Relaxed surfaces of Pd2MgGa (Fm-3m)

Miller indices refer to the conventional cell with roughly a = 6.1 Å. A slab's termination, or an adsorbate's site, needn't be the most stable one. Unless it was free, the lattice is the bulk crystal's, which may come from another functional.

A (110) slab (7 Ga, 7 Mg and 14 Pd atoms), relaxed in r2SCAN:
28
Lattice="4.3832 0 0 0 6.1987 0 0 0 27.4695" pbc="T T F"
Mg 0 3.099 6.98
Ga 0 0 7.158
Pd 2.192 1.466 7.318
Pd 2.192 4.733 7.318
Ga 2.192 3.099 9.31
Mg 2.192 0 9.437
Pd 0 1.576 9.364
Pd 0 4.622 9.364
Ga 0 0 11.547
Pd 2.192 1.569 11.54
Pd 2.192 4.63 11.54
Mg 0 3.099 11.553
Mg 2.192 0 13.735
Pd 0 1.552 13.735
Ga 2.192 3.099 13.735
Pd 0 4.647 13.735
Ga 0 0 15.922
Pd 2.192 1.569 15.93
Mg 0 3.099 15.916
Pd 2.192 4.63 15.93
Mg 2.192 0 18.032
Pd 0 1.576 18.106
Pd 0 4.622 18.106
Ga 2.192 3.099 18.159
Pd 2.192 1.466 20.152
Pd 2.192 4.733 20.152
Ga 0 0 20.311
Mg 0 3.099 20.489

A (331) slab (16 Ga, 16 Mg and 32 Pd atoms), relaxed in r2SCAN:
64
Lattice="4.3832 0 0 0 19.1057 0 0 0 25.6967" pbc="T T F"
Mg 0 3.007 7.326
Pd 2.192 1.442 7.846
Pd 0 10.947 7.755
Ga 2.192 9.601 7.898
Ga 0 19.1 7.946
Mg 2.192 6.523 8.268
Pd 0 8.144 8.344
Mg 0 16.068 8.378
Pd 2.192 17.699 8.398
Pd 0 5.101 9.004
Pd 2.192 14.556 9.043
Ga 0 13.087 9.157
Ga 2.192 3.602 9.257
Pd 2.192 11.658 9.572
Pd 0 2.029 9.8
Mg 0 10.1 10.094
Mg 2.192 0.487 10.197
Pd 2.192 8.552 10.365
Pd 0 18.048 10.431
Ga 0 7.102 10.663
Ga 2.192 16.539 10.666
Pd 2.192 5.615 11.018
Pd 0 15.046 11.03
Mg 2.192 13.551 11.438
Mg 0 4.085 11.452
Pd 2.192 2.571 11.81
Pd 0 12.106 11.791
Ga 2.192 10.584 12.084
Ga 0 0.949 12.201
Pd 0 9.099 12.526
Pd 2.192 18.481 12.573
Mg 2.192 7.619 12.838
Mg 0 17.017 12.859
Pd 0 6.155 13.124
Pd 2.192 15.537 13.17
Ga 2.192 4.582 13.496
Ga 0 14.052 13.613
Pd 0 2.959 13.887
Pd 2.192 12.53 13.906
Mg 2.192 1.445 14.245
Mg 0 11.085 14.259
Pd 2.192 9.59 14.666
Pd 0 19.021 14.679
Ga 0 8.097 15.031
Ga 2.192 17.535 15.034
Pd 2.192 6.588 15.266
Pd 0 16.085 15.332
Mg 0 5.044 15.5
Mg 2.192 14.536 15.603
Pd 2.192 3.502 15.897
Pd 0 12.978 16.125
Ga 0 1.928 16.44
Ga 2.192 11.549 16.54
Pd 2.192 0.43 16.693
Pd 0 10.081 16.653
Pd 0 6.938 17.299
Mg 2.192 8.568 17.319
Pd 2.192 16.492 17.353
Mg 0 18.113 17.428
Ga 2.192 5.536 17.751
Ga 0 15.036 17.798
Pd 0 4.089 17.851
Pd 2.192 13.689 17.942
Mg 2.192 2.523 18.37

A (111) slab (8 Ga, 8 Mg and 16 Pd atoms), relaxed in r2SCAN with the first 14 atoms held:
32
Lattice="4.3832 0 0 0 7.5919 0 0 0 28.6353" pbc="T T F"
Ga 0 2.531 11.634
Ga 2.192 6.327 11.634
Pd 2.192 1.265 12.528
Pd 0 5.061 12.528
Mg 0 0 13.423
Mg 2.192 3.796 13.423
Pd 0 2.531 14.318
Pd 2.192 6.327 14.318
Ga 2.192 1.265 15.212
Ga 0 5.061 15.212
Pd 0 0 16.107
Pd 2.192 3.796 16.107
Mg 0 2.531 17.002
Mg 2.192 6.327 17.002
Pd 0 5.068 7.49
Ga 2.192 3.849 8.063
Ga 0 7.512 8.163
Pd 0 2.534 8.926
Pd 2.192 6.322 8.986
Mg 2.192 1.284 9.672
Mg 0 5.042 9.961
Pd 0 0.051 10.745
Pd 2.192 3.743 10.785
Pd 2.192 1.243 17.92
Pd 0 5.082 17.888
Ga 2.192 3.779 18.705
Ga 0 0.01 18.886
Pd 2.192 6.325 19.591
Pd 0 2.521 19.654
Mg 2.192 1.17 20.67
Mg 0 5.206 20.742
Pd 2.192 3.782 21.096

A (221) slab (10 Ga, 10 Mg and 20 Pd atoms), relaxed in r2SCAN:
40
Lattice="4.3832 0 0 0 13.1495 0 0 0 24.6512" pbc="T T F"
Pd 2.192 1.36 7.522
Mg 2.192 6.64 7.726
Ga 0 0.04 7.8
Pd 0 5.095 8.382
Mg 0 10.177 8.396
Pd 2.192 11.781 8.381
Ga 2.192 3.655 8.64
Pd 0 2.267 9.242
Pd 2.192 8.852 9.25
Ga 0 7.382 9.571
Mg 2.192 0.742 9.933
Pd 2.192 5.873 10.265
Pd 0 12.359 10.352
Mg 0 4.409 10.846
Ga 2.192 10.954 10.808
Pd 0 9.53 11.245
Pd 2.192 2.99 11.292
Ga 0 1.433 11.792
Mg 2.192 8.078 11.751
Pd 0 6.662 12.217
Pd 2.192 13.063 12.435
Ga 2.192 5.142 12.859
Mg 0 11.646 12.9
Pd 0 3.585 13.359
Pd 2.192 10.195 13.407
Mg 2.192 2.165 13.806
Ga 0 8.771 13.843
Pd 2.192 7.365 14.299
Pd 0 0.702 14.386
Mg 0 5.832 14.718
Ga 2.192 12.343 15.08
Pd 2.192 4.308 15.41
Pd 0 10.873 15.401
Ga 0 2.92 16.011
Pd 2.192 1.48 16.27
Pd 0 7.944 16.271
Mg 2.192 9.547 16.255
Ga 2.192 6.535 16.851
Mg 0 13.084 16.925
Pd 0 5.215 17.129
